Relaxed structures from a DFT study of these cases:
- a large monolayer island on the (10-10) surface of Ru (P63/mmc); unreconstructed
- the step along [-12-10] on the (10-10) surface of Ru (P63/mmc); unreconstructed, one layer high
- the step along [0001] on the (10-10) surface of Ru (P63/mmc); unreconstructed, one layer high

They can include metastable forms, forms that only their symmetry keeps from distorting, and reference structures, such as a clean host or a free molecule. Many lattices were held, and may come from another functional.

A slab (28 Ru atoms), relaxed in PBEsol:
28
Lattice="4.2352 0 0 0 7.1083 0 0 0 24.6" pbc="T T F"
Ru 1.059 0.603 6.297
Ru 1.059 3.291 6.995
Ru 3.176 1.738 7.222
Ru 1.059 5.841 7.706
Ru 3.176 4.307 8.038
Ru 1.059 1.307 8.691
Ru 3.176 6.869 8.933
Ru 1.059 3.791 9.523
Ru 3.176 2.311 9.809
Ru 1.059 6.326 10.4
Ru 3.176 4.824 10.672
Ru 1.059 1.781 11.299
Ru 3.176 0.243 11.559
Ru 1.059 4.312 12.147
Ru 3.176 2.797 12.453
Ru 1.059 6.865 13.041
Ru 3.176 5.327 13.301
Ru 1.059 2.284 13.928
Ru 3.176 0.783 14.2
Ru 1.059 4.798 14.791
Ru 3.176 3.317 15.077
Ru 1.059 0.24 15.667
Ru 3.176 5.801 15.909
Ru 1.059 2.801 16.562
Ru 3.176 1.268 16.894
Ru 1.059 5.37 17.378
Ru 3.176 3.818 17.605
Ru 3.176 6.505 18.303

A slab (54 Ru atoms), relaxed in PBEsol:
54
Lattice="4.2352 0 0 0 9.687 0 0 0 29.2" pbc="T T F"
Ru 1.059 0.79 6.149
Ru 3.176 8.91 6.524
Ru 1.059 3.292 6.747
Ru 3.176 1.845 7.082
Ru 1.059 5.936 7.335
Ru 3.176 4.472 7.712
Ru 1.059 8.535 7.922
Ru 3.176 7.101 8.363
Ru 1.059 1.502 8.584
Ru 3.176 9.679 8.991
Ru 1.059 4.101 9.201
Ru 3.176 2.622 9.645
Ru 1.059 6.695 9.847
Ru 3.176 5.21 10.283
Ru 1.059 9.31 10.516
Ru 3.176 7.82 10.936
Ru 1.059 2.234 11.172
Ru 3.176 0.747 11.591
Ru 1.059 4.844 11.806
Ru 3.176 3.354 12.235
Ru 1.059 7.453 12.448
Ru 3.176 5.961 12.876
Ru 1.059 0.372 13.09
Ru 3.176 8.568 13.524
Ru 1.059 2.985 13.744
Ru 3.176 1.486 14.171
Ru 1.059 5.591 14.38
Ru 3.176 4.096 14.82
Ru 1.059 8.201 15.029
Ru 3.176 6.702 15.456
Ru 1.059 1.119 15.676
Ru 3.176 9.315 16.11
Ru 1.059 3.726 16.324
Ru 3.176 2.234 16.752
Ru 1.059 6.333 16.965
Ru 3.176 4.843 17.394
Ru 1.059 8.94 17.609
Ru 3.176 7.453 18.028
Ru 1.059 1.867 18.264
Ru 3.176 0.377 18.684
Ru 1.059 4.478 18.917
Ru 3.176 2.992 19.353
Ru 1.059 7.065 19.555
Ru 3.176 5.586 19.999
Ru 1.059 0.008 20.209
Ru 3.176 8.185 20.616
Ru 1.059 2.586 20.837
Ru 3.176 1.152 21.278
Ru 1.059 5.215 21.488
Ru 3.176 3.751 21.865
Ru 1.059 7.842 22.118
Ru 3.176 6.395 22.453
Ru 1.059 0.777 22.676
Ru 3.176 8.897 23.051

A slab (40 Ru atoms), relaxed in PBEsol:
40
Lattice="4.2352 0 0 0 9.687 0 0 0 24.7" pbc="T T F"
Ru 1.059 0.214 6.171
Ru 3.176 8.339 6.543
Ru 1.059 2.727 6.763
Ru 3.176 1.276 7.094
Ru 1.059 5.374 7.349
Ru 3.176 3.91 7.726
Ru 1.059 7.973 7.946
Ru 3.176 6.537 8.38
Ru 1.059 0.943 8.601
Ru 3.176 9.117 9.005
Ru 1.059 3.534 9.219
Ru 3.176 2.056 9.656
Ru 1.059 6.125 9.861
Ru 3.176 4.643 10.297
Ru 1.059 8.742 10.525
Ru 3.176 7.251 10.942
Ru 1.059 1.669 11.182
Ru 3.176 0.18 11.604
Ru 1.059 4.28 11.823
Ru 3.176 2.796 12.245
Ru 1.059 6.891 12.455
Ru 3.176 5.407 12.877
Ru 1.059 9.507 13.096
Ru 3.176 8.018 13.518
Ru 1.059 2.436 13.758
Ru 3.176 0.945 14.175
Ru 1.059 5.044 14.403
Ru 3.176 3.562 14.839
Ru 1.059 7.631 15.044
Ru 3.176 6.153 15.481
Ru 1.059 0.57 15.695
Ru 3.176 8.744 16.099
Ru 1.059 3.15 16.32
Ru 3.176 1.714 16.754
Ru 1.059 5.777 16.974
Ru 3.176 4.313 17.351
Ru 1.059 8.411 17.606
Ru 3.176 6.96 17.937
Ru 1.059 1.348 18.157
Ru 3.176 9.473 18.529

A slab (54 Ru atoms), relaxed in PBEsol:
54
Lattice="4.2352 0 0 0 9.687 0 0 0 29.9" pbc="T T F"
Ru 1.059 9.023 6.328
Ru 1.059 2.051 6.792
Ru 3.176 0.521 7.16
Ru 1.059 4.628 7.427
Ru 3.176 3.135 7.737
Ru 1.059 7.297 7.904
Ru 3.176 5.809 8.393
Ru 1.059 0.226 8.661
Ru 3.176 8.39 9.032
Ru 1.059 2.789 9.24
Ru 3.176 1.337 9.706
Ru 1.059 5.413 9.897
Ru 3.176 3.937 10.291
Ru 1.059 7.993 10.551
Ru 3.176 6.509 10.96
Ru 1.059 0.936 11.218
Ru 3.176 9.124 11.601
Ru 1.059 3.544 11.835
Ru 3.176 2.05 12.279
Ru 1.059 6.147 12.482
Ru 3.176 4.657 12.912
Ru 1.059 8.754 13.114
Ru 3.176 7.263 13.551
Ru 1.059 1.68 13.776
Ru 3.176 0.187 14.197
Ru 1.059 4.284 14.416
Ru 3.176 2.798 14.845
Ru 1.059 6.889 15.055
Ru 3.176 5.403 15.484
Ru 1.059 9.5 15.703
Ru 3.176 8.007 16.124
Ru 1.059 2.424 16.349
Ru 3.176 0.933 16.786
Ru 1.059 5.03 16.988
Ru 3.176 3.54 17.418
Ru 1.059 7.637 17.621
Ru 3.176 6.143 18.065
Ru 1.059 0.564 18.299
Ru 3.176 8.751 18.682
Ru 1.059 3.178 18.94
Ru 3.176 1.694 19.349
Ru 1.059 5.75 19.609
Ru 3.176 4.274 20.003
Ru 1.059 8.35 20.194
Ru 3.176 6.898 20.66
Ru 1.059 1.297 20.868
Ru 3.176 9.461 21.239
Ru 1.059 3.878 21.507
Ru 3.176 2.39 21.996
Ru 1.059 6.552 22.163
Ru 3.176 5.059 22.473
Ru 1.059 9.166 22.74
Ru 3.176 7.636 23.108
Ru 3.176 0.664 23.572

A slab (40 Ru atoms), relaxed in PBEsol:
40
Lattice="4.2352 0 0 0 9.687 0 0 0 25.3" pbc="T T F"
Ru 1.059 8.464 6.281
Ru 1.059 1.49 6.752
Ru 3.176 9.65 7.115
Ru 1.059 4.066 7.39
Ru 3.176 2.581 7.698
Ru 1.059 6.74 7.86
Ru 3.176 5.254 8.356
Ru 1.059 9.357 8.622
Ru 3.176 7.834 8.981
Ru 1.059 2.227 9.203
Ru 3.176 0.78 9.66
Ru 1.059 4.855 9.86
Ru 3.176 3.381 10.249
Ru 1.059 7.432 10.499
Ru 3.176 5.954 10.918
Ru 1.059 0.376 11.177
Ru 3.176 8.561 11.55
Ru 1.059 2.989 11.793
Ru 3.176 1.492 12.242
Ru 1.059 5.589 12.442
Ru 3.176 4.099 12.858
Ru 1.059 8.195 13.058
Ru 3.176 6.698 13.507
Ru 1.059 1.126 13.75
Ru 3.176 9.311 14.123
Ru 1.059 3.733 14.382
Ru 3.176 2.255 14.801
Ru 1.059 6.306 15.051
Ru 3.176 4.832 15.44
Ru 1.059 8.907 15.64
Ru 3.176 7.46 16.097
Ru 1.059 1.853 16.319
Ru 3.176 0.33 16.678
Ru 1.059 4.433 16.944
Ru 3.176 2.947 17.44
Ru 1.059 7.106 17.602
Ru 3.176 5.621 17.91
Ru 1.059 0.037 18.185
Ru 3.176 8.197 18.548
Ru 3.176 1.223 19.019

A slab (86 Ru atoms), relaxed in PBEsol:
86
Lattice="4.2352 0 0 0 14.9589 0 0 0 30.1" pbc="T T F"
Ru 1.059 12.372 6.158
Ru 1.059 14.921 6.548
Ru 3.176 10.853 6.661
Ru 1.059 2.643 6.949
Ru 3.176 13.506 6.993
Ru 1.059 5.279 7.344
Ru 3.176 1.207 7.401
Ru 1.059 7.954 7.72
Ru 3.176 3.866 7.813
Ru 1.059 10.596 8.083
Ru 3.176 6.53 8.22
Ru 1.059 13.291 8.521
Ru 3.176 9.205 8.642
Ru 1.059 0.972 8.922
Ru 3.176 11.827 9.052
Ru 1.059 3.631 9.325
Ru 3.176 14.497 9.485
Ru 1.059 6.284 9.728
Ru 3.176 2.178 9.879
Ru 1.059 8.921 10.156
Ru 3.176 4.841 10.286
Ru 1.059 11.575 10.599
Ru 3.176 7.477 10.717
Ru 1.059 14.241 11.032
Ru 3.176 10.127 11.145
Ru 1.059 1.938 11.439
Ru 3.176 12.79 11.574
Ru 1.059 4.589 11.849
Ru 3.176 0.488 11.997
Ru 1.059 7.239 12.266
Ru 3.176 3.142 12.406
Ru 1.059 9.892 12.683
Ru 3.176 5.793 12.82
Ru 1.059 12.546 13.099
Ru 3.176 8.445 13.24
Ru 1.059 0.245 13.528
Ru 3.176 11.1 13.657
Ru 1.059 2.901 13.935
Ru 3.176 13.751 14.079
Ru 1.059 5.554 14.353
Ru 3.176 1.45 14.494
Ru 1.059 8.205 14.771
Ru 3.176 4.102 14.911
Ru 1.059 10.857 15.189
Ru 3.176 6.754 15.329
Ru 1.059 13.509 15.606
Ru 3.176 9.404 15.747
Ru 1.059 1.208 16.021
Ru 3.176 12.058 16.165
Ru 1.059 3.859 16.443
Ru 3.176 14.714 16.572
Ru 1.059 6.514 16.86
Ru 3.176 2.413 17.001
Ru 1.059 9.165 17.28
Ru 3.176 5.067 17.417
Ru 1.059 11.817 17.694
Ru 3.176 7.72 17.834
Ru 1.059 14.471 18.103
Ru 3.176 10.37 18.251
Ru 1.059 2.169 18.526
Ru 3.176 13.021 18.661
Ru 1.059 4.831 18.955
Ru 3.176 0.718 19.068
Ru 1.059 7.481 19.383
Ru 3.176 3.384 19.501
Ru 1.059 10.118 19.814
Ru 3.176 6.038 19.944
Ru 1.059 12.781 20.221
Ru 3.176 8.675 20.372
Ru 1.059 0.462 20.615
Ru 3.176 11.328 20.775
Ru 1.059 3.132 21.048
Ru 3.176 13.987 21.178
Ru 1.059 5.754 21.458
Ru 3.176 1.668 21.579
Ru 1.059 8.429 21.88
Ru 3.176 4.363 22.017
Ru 1.059 11.093 22.287
Ru 3.176 7.005 22.38
Ru 1.059 13.752 22.699
Ru 3.176 9.68 22.756
Ru 1.059 1.453 23.107
Ru 3.176 12.316 23.151
Ru 1.059 4.106 23.439
Ru 3.176 0.038 23.552
Ru 3.176 2.587 23.942

A slab (62 Ru atoms), relaxed in PBEsol:
62
Lattice="4.2352 0 0 0 14.9589 0 0 0 25.1" pbc="T T F"
Ru 1.059 13.333 6.169
Ru 1.059 0.928 6.553
Ru 3.176 11.809 6.67
Ru 1.059 3.615 6.955
Ru 3.176 14.47 6.997
Ru 3.176 2.172 7.402
Ru 1.059 6.247 7.357
Ru 1.059 8.914 7.735
Ru 3.176 4.838 7.819
Ru 1.059 11.562 8.096
Ru 3.176 7.498 8.232
Ru 1.059 14.26 8.532
Ru 3.176 10.17 8.655
Ru 1.059 1.935 8.929
Ru 3.176 12.789 9.06
Ru 1.059 4.592 9.338
Ru 3.176 0.499 9.49
Ru 1.059 7.245 9.744
Ru 3.176 3.143 9.889
Ru 1.059 9.88 10.169
Ru 3.176 5.806 10.299
Ru 1.059 12.537 10.604
Ru 3.176 8.443 10.73
Ru 1.059 0.241 11.034
Ru 3.176 11.093 11.153
Ru 1.059 2.896 11.446
Ru 3.176 13.75 11.576
Ru 1.059 5.551 11.859
Ru 3.176 1.451 11.994
Ru 1.059 8.203 12.279
Ru 3.176 4.107 12.407
Ru 1.059 10.852 12.693
Ru 3.176 6.756 12.821
Ru 1.059 13.508 13.106
Ru 3.176 9.408 13.241
Ru 1.059 1.209 13.524
Ru 3.176 12.063 13.654
Ru 1.059 3.866 13.947
Ru 3.176 14.718 14.066
Ru 1.059 6.516 14.37
Ru 3.176 2.422 14.496
Ru 1.059 9.152 14.801
Ru 3.176 5.079 14.931
Ru 1.059 11.815 15.211
Ru 3.176 7.714 15.356
Ru 1.059 14.46 15.61
Ru 3.176 10.367 15.762
Ru 1.059 2.17 16.04
Ru 3.176 13.024 16.171
Ru 1.059 4.789 16.445
Ru 3.176 0.699 16.568
Ru 1.059 7.461 16.868
Ru 3.176 3.397 17.004
Ru 1.059 10.12 17.281
Ru 3.176 6.045 17.365
Ru 3.176 8.712 17.743
Ru 1.059 12.787 17.698
Ru 1.059 0.489 18.103
Ru 3.176 11.344 18.145
Ru 1.059 3.15 18.43
Ru 3.176 14.031 18.547
Ru 3.176 1.626 18.931

A slab (86 Ru atoms), relaxed in PBEsol:
86
Lattice="4.2352 0 0 0 14.9589 0 0 0 30.5" pbc="T T F"
Ru 1.059 10.902 6.307
Ru 1.059 13.634 6.546
Ru 1.059 1.287 6.95
Ru 3.176 12.141 7.035
Ru 1.059 3.975 7.342
Ru 3.176 14.789 7.382
Ru 3.176 2.534 7.806
Ru 1.059 6.631 7.754
Ru 1.059 9.31 8.02
Ru 3.176 5.189 8.206
Ru 3.176 7.878 8.627
Ru 1.059 11.992 8.56
Ru 1.059 14.59 8.919
Ru 3.176 10.504 9.055
Ru 1.059 2.304 9.318
Ru 3.176 13.175 9.503
Ru 1.059 4.952 9.728
Ru 3.176 0.857 9.877
Ru 1.059 7.597 10.162
Ru 3.176 3.506 10.279
Ru 1.059 10.228 10.596
Ru 3.176 6.167 10.684
Ru 1.059 12.909 11.04
Ru 3.176 8.79 11.135
Ru 1.059 0.605 11.434
Ru 3.176 11.447 11.549
Ru 1.059 3.257 11.838
Ru 3.176 14.113 11.995
Ru 1.059 5.917 12.247
Ru 3.176 1.808 12.395
Ru 1.059 8.564 12.683
Ru 3.176 4.465 12.809
Ru 1.059 11.217 13.087
Ru 3.176 7.115 13.236
Ru 1.059 13.878 13.524
Ru 3.176 9.772 13.654
Ru 1.059 1.574 13.93
Ru 3.176 12.423 14.072
Ru 1.059 4.227 14.337
Ru 3.176 0.123 14.49
Ru 1.059 6.878 14.764
Ru 3.176 2.777 14.897
Ru 1.059 9.531 15.186
Ru 3.176 5.427 15.314
Ru 1.059 12.182 15.603
Ru 3.176 8.081 15.736
Ru 1.059 14.836 16.01
Ru 3.176 10.732 16.163
Ru 1.059 2.536 16.428
Ru 3.176 13.384 16.57
Ru 1.059 5.187 16.846
Ru 3.176 1.081 16.976
Ru 1.059 7.844 17.264
Ru 3.176 3.742 17.413
Ru 1.059 10.494 17.691
Ru 3.176 6.395 17.817
Ru 1.059 13.151 18.105
Ru 3.176 9.042 18.253
Ru 1.059 0.846 18.505
Ru 3.176 11.702 18.662
Ru 1.059 3.512 18.951
Ru 3.176 14.354 19.066
Ru 1.059 6.169 19.365
Ru 3.176 2.05 19.46
Ru 1.059 8.792 19.816
Ru 3.176 4.731 19.904
Ru 1.059 11.453 20.221
Ru 3.176 7.361 20.338
Ru 1.059 14.102 20.623
Ru 3.176 10.006 20.772
Ru 1.059 1.784 20.997
Ru 3.176 12.655 21.182
Ru 1.059 4.455 21.445
Ru 3.176 0.368 21.581
Ru 3.176 2.967 21.94
Ru 1.059 7.081 21.873
Ru 1.059 9.77 22.294
Ru 3.176 5.648 22.48
Ru 3.176 8.328 22.746
Ru 1.059 12.425 22.694
Ru 1.059 0.17 23.118
Ru 3.176 10.984 23.158
Ru 1.059 2.818 23.465
Ru 3.176 13.672 23.55
Ru 3.176 1.325 23.954
Ru 3.176 4.056 24.193

A slab (62 Ru atoms), relaxed in PBEsol:
62
Lattice="4.2352 0 0 0 14.9589 0 0 0 25.5" pbc="T T F"
Ru 1.059 11.852 6.306
Ru 1.059 14.598 6.55
Ru 1.059 2.251 6.952
Ru 3.176 13.102 7.032
Ru 1.059 4.94 7.346
Ru 3.176 0.798 7.387
Ru 3.176 3.504 7.809
Ru 1.059 7.597 7.773
Ru 1.059 10.276 8.029
Ru 3.176 6.159 8.223
Ru 3.176 8.846 8.643
Ru 1.059 12.953 8.557
Ru 1.059 0.594 8.925
Ru 3.176 11.471 9.062
Ru 1.059 3.266 9.319
Ru 3.176 14.135 9.501
Ru 1.059 5.914 9.735
Ru 3.176 1.822 9.881
Ru 1.059 8.567 10.177
Ru 3.176 4.471 10.285
Ru 1.059 11.195 10.604
Ru 3.176 7.135 10.694
Ru 1.059 13.872 11.037
Ru 3.176 9.761 11.15
Ru 1.059 1.573 11.436
Ru 3.176 12.414 11.55
Ru 1.059 4.223 11.845
Ru 3.176 0.121 11.983
Ru 1.059 6.881 12.259
Ru 3.176 2.782 12.407
Ru 1.059 9.525 12.694
Ru 3.176 5.434 12.806
Ru 1.059 12.177 13.093
Ru 3.176 8.078 13.241
Ru 1.059 14.838 13.517
Ru 3.176 10.736 13.655
Ru 1.059 2.545 13.95
Ru 3.176 13.386 14.064
Ru 1.059 5.198 14.35
Ru 3.176 1.087 14.463
Ru 1.059 7.824 14.806
Ru 3.176 3.763 14.896
Ru 1.059 10.488 15.215
Ru 3.176 6.392 15.323
Ru 1.059 13.137 15.619
Ru 3.176 9.045 15.765
Ru 1.059 0.824 15.999
Ru 3.176 11.693 16.181
Ru 1.059 3.488 16.438
Ru 3.176 14.365 16.575
Ru 3.176 2.006 16.943
Ru 1.059 6.113 16.857
Ru 1.059 8.8 17.277
Ru 3.176 4.683 17.471
Ru 3.176 7.362 17.727
Ru 1.059 11.455 17.691
Ru 1.059 14.161 18.113
Ru 3.176 10.019 18.154
Ru 1.059 1.857 18.468
Ru 3.176 12.708 18.548
Ru 3.176 0.361 18.95
Ru 3.176 3.107 19.194
